Relaxed surfaces of Na4Sn2Bi5 (P2/m)

Miller indices refer to the conventional cell with roughly a = 8.8 Å, b = 3.3 Å, c = 10.7 Å, beta = 90.2°. A slab's termination, or an adsorbate's site, needn't be the most stable one. Unless it was free, the lattice is the bulk crystal's, which may come from another functional.

A (10-1) slab (10 Bi, 8 Na and 4 Sn atoms), relaxed in r2SCAN+rVV10:
22
Lattice="3.3488 0 0 0 13.731 0 0 0 28.6211" pbc="T T F"
Bi 1.674 4.935 7.77
Na 0 7.718 8.456
Na 0 2.473 9.282
Bi 1.674 10.662 9.353
Sn 1.674 5.382 10.654
Bi 1.674 13.604 10.709
Sn 1.674 8.385 11.324
Bi 1.674 2.784 12.322
Na 0 11.128 12.441
Na 0 5.817 13.43
Bi 1.674 13.433 14.258
Bi 1.674 8.627 14.363
Na 0 2.512 15.191
Na 0 10.932 16.18
Bi 1.674 5.545 16.299
Sn 1.674 13.675 17.297
Bi 1.674 8.456 17.912
Sn 1.674 2.947 17.967
Na 0 5.857 19.339
Bi 1.674 11.398 19.268
Na 0 0.611 20.165
Bi 1.674 3.394 20.851

A (100) slab (20 Bi, 16 Na and 8 Sn atoms), relaxed in r2SCAN+rVV10:
44
Lattice="3.3488 0 0 0 21.5453 0 0 0 32.2365" pbc="T T F"
Bi 1.674 21.342 7.353
Bi 1.674 18.292 7.938
Bi 1.674 7.403 8.671
Na 0 4.566 9.145
Na 0 15.269 9.138
Bi 1.674 1.754 9.9
Na 0 20.395 10.22
Bi 1.674 12.675 10.291
Na 0 9.7 10.491
Sn 1.674 17.552 10.891
Sn 1.674 6.81 11.53
Sn 1.674 3.928 12.216
Sn 1.674 14.836 12.343
Na 0 1.059 12.957
Na 0 11.951 13.242
Bi 1.674 19.612 13.152
Bi 1.674 9.075 13.675
Na 0 6.233 14.436
Na 0 17.004 14.363
Bi 1.674 3.312 15.194
Bi 1.674 14.074 15.337
Bi 1.674 0.073 15.914
Bi 1.674 11.012 16.323
Bi 1.674 18.556 16.9
Bi 1.674 7.773 17.042
Na 0 4.852 17.801
Na 0 15.627 17.874
Bi 1.674 2.01 18.561
Na 0 20.679 18.995
Bi 1.674 13.019 19.085
Na 0 10.026 19.28
Sn 1.674 17.795 19.894
Sn 1.674 7.157 20.021
Sn 1.674 4.275 20.706
Sn 1.674 15.079 21.345
Na 0 1.385 21.745
Bi 1.674 19.955 21.946
Na 0 12.235 22.016
Bi 1.674 9.331 22.336
Na 0 6.519 23.091
Na 0 17.361 23.099
Bi 1.674 3.683 23.565
Bi 1.674 14.339 24.299
Bi 1.674 11.288 24.883

A (30-1) slab (20 Bi, 16 Na and 8 Sn atoms), relaxed in r2SCAN+rVV10 with the first 22 atoms held:
44
Lattice="3.3488 0 0 0 33.3198 0 0 0 29.0347" pbc="T T F"
Bi 1.674 9.27 12.762
Sn 1.674 18.141 12.903
Na 0 21.149 12.874
Na 0 6.358 13.003
Bi 1.674 30.057 13.041
Bi 1.674 0 13.11
Bi 1.674 3.263 13.178
Na 0 26.961 13.216
Na 0 12.17 13.345
Sn 1.674 15.179 13.316
Bi 1.674 24.05 13.457
Bi 1.674 19.668 15.578
Sn 1.674 28.539 15.718
Na 0 31.548 15.689
Na 0 16.757 15.818
Bi 1.674 7.135 15.856
Bi 1.674 10.398 15.925
Na 0 4.04 16.032
Bi 1.674 13.661 15.994
Sn 1.674 25.577 16.132
Na 0 22.569 16.161
Bi 1.674 1.128 16.273
Bi 1.674 9.18 7.476
Na 0 6.187 7.573
Bi 1.674 3.307 8.124
Na 0 10.894 9.941
Sn 1.674 7.849 10.071
Na 0 16.66 10.251
Bi 1.674 19.593 10.366
Na 0 1.718 10.574
Sn 1.674 4.877 10.569
Bi 1.674 13.805 10.683
Sn 1.674 5.484 18.436
Na 0 8.703 18.43
Bi 1.674 30.017 18.493
Bi 1.674 20.988 18.615
Na 0 27.185 18.647
Bi 1.674 24.068 18.809
Na 0 32.882 18.949
Sn 1.674 2.449 19.067
Bi 1.674 7.128 20.858
Na 0 4.316 21.259
Bi 1.674 31.225 21.524
Bi 1.674 0.95 21.728

A (20-1) slab (30 Bi, 24 Na and 12 Sn atoms), relaxed in r2SCAN+rVV10 with the first 28 atoms held:
66
Lattice="6.6976 0 0 0 23.0938 0 0 0 27.0065" pbc="T T F"
Na 0 12.051 11.472
Na 3.349 12.051 11.472
Sn 1.674 15.04 11.81
Sn 5.023 15.04 11.81
Sn 1.674 18.031 11.761
Sn 5.023 18.031 11.761
Na 0 21.02 12.099
Na 3.349 21.02 12.099
Bi 1.674 0.734 13.031
Bi 5.023 0.734 13.031
Na 0 3.653 13.148
Na 3.349 3.653 13.148
Bi 1.674 6.747 13.351
Bi 5.023 6.747 13.351
Bi 1.674 9.977 13.817
Bi 5.023 9.977 13.817
Bi 1.674 13.208 14.283
Bi 5.023 13.208 14.283
Na 0 16.301 14.486
Na 3.349 16.301 14.486
Bi 1.674 19.22 14.602
Bi 5.023 19.22 14.602
Na 0 22.028 15.534
Na 3.349 22.028 15.534
Sn 1.674 4.915 15.823
Sn 5.023 4.915 15.823
Sn 1.674 1.924 15.873
Sn 5.023 1.924 15.873
Na 0 2.137 7.628
Sn 1.821 5.001 7.678
Sn 4.876 5.001 7.678
Sn 1.544 7.924 7.757
Sn 5.154 7.924 7.757
Na 3.349 10.875 8.166
Na 0 10.977 8.293
Bi 1.683 13.862 9.06
Bi 5.014 13.862 9.06
Na 0 16.717 9.094
Na 3.349 16.775 9.104
Bi 1.571 19.861 9.325
Bi 5.126 19.861 9.325
Bi 1.827 23.076 9.722
Bi 4.87 23.076 9.722
Bi 1.625 3.347 10.217
Bi 5.073 3.347 10.217
Na 0 6.301 10.427
Na 3.349 6.28 10.444
Bi 1.728 9.179 10.506
Bi 4.969 9.179 10.506
Na 3.349 7.851 16.027
Na 0 8.008 16.459
Bi 1.824 10.784 16.937
Bi 4.874 10.784 16.937
Na 3.349 13.847 17.144
Na 0 13.614 17.179
Bi 1.479 16.7 17.391
Bi 5.218 16.7 17.391
Bi 1.828 19.811 17.842
Bi 4.87 19.811 17.842
Bi 1.655 0.112 18.255
Bi 5.043 0.112 18.255
Na 0 3.085 18.604
Na 3.349 3.097 18.585
Bi 1.64 5.959 18.556
Bi 5.057 5.959 18.556
Na 3.349 8.727 19.111

A (011) slab (20 Bi, 16 Na and 8 Sn atoms), relaxed in r2SCAN+rVV10 with the first 17 atoms held:
44
Lattice="8.7096 0 0 -0.1933 11.2795 0 0 0 27.3871" pbc="T T F"
Bi 0.73 2.541 11.552
Sn 3.696 3.322 11.795
Na 5.582 9.245 11.883
Na 2.934 0.046 12.53
Sn 4.82 5.969 12.618
Bi 7.787 6.75 12.861
Bi 2.599 8.006 13.252
Na 6.861 3.428 13.582
Bi 8.516 9.788 13.806
Na 1.655 4.869 14.03
Bi 5.918 0.291 14.36
Bi 0.73 1.547 14.75
Sn 3.696 2.328 14.993
Na 5.582 8.251 15.081
Na 2.741 10.331 15.728
Sn 4.82 4.975 15.816
Bi 7.787 5.756 16.059
Bi 0.252 0.196 7.603
Na 1.746 6.625 7.779
Bi 6.115 2.303 8.028
Bi 0.407 3.133 8.253
Na 5.775 10.153 8.537
Sn 3.809 4.219 8.891
Na 3.002 0.995 9.177
Sn 4.832 6.807 9.702
Bi 7.821 7.658 9.761
Bi 2.637 8.937 10.119
Na 6.946 4.444 10.349
Bi 8.507 10.765 10.571
Na 1.645 5.797 10.908
Bi 5.948 1.28 11.065
Bi 2.585 7.001 16.582
Na 6.941 2.473 16.718
Bi -0.141 8.895 16.832
Na 1.471 3.724 17.332
Bi 5.738 10.708 17.586
Sn 3.686 1.482 17.909
Bi 0.755 0.502 18.022
Na 5.731 7.415 18.474
Sn 4.626 4.174 18.705
Na 2.603 9.379 19.012
Bi 7.804 5.012 19.082
Bi 2.32 5.997 19.486
Na 6.997 1.809 19.801

A (001) slab (10 Bi, 8 Na and 4 Sn atoms), relaxed in r2SCAN+rVV10 with the first 8 atoms held:
22
Lattice="6.6976 0 0 0 8.7096 0 0 0 25.5909" pbc="T T F"
Bi 1.674 0.73 11.68
Bi 5.023 0.73 11.68
Sn 1.674 3.696 12.499
Sn 5.023 3.696 12.499
Na 0 6.861 13.13
Na 3.349 6.861 13.13
Na 0 1.655 14.639
Na 3.349 1.655 14.639
Na 0 6.617 7.878
Bi 1.836 0.448 8.619
Bi 4.862 0.448 8.619
Na 3.349 3.206 9.463
Na 0 3.029 9.614
Bi 1.717 5.87 10.449
Bi 4.98 5.87 10.449
Sn 1.473 4.883 15.252
Sn 5.224 4.883 15.252
Bi 1.801 7.805 16.077
Bi 4.896 7.805 16.077
Bi 1.815 2.773 17.261
Bi 4.883 2.773 17.261
Na 3.349 5.653 18.037
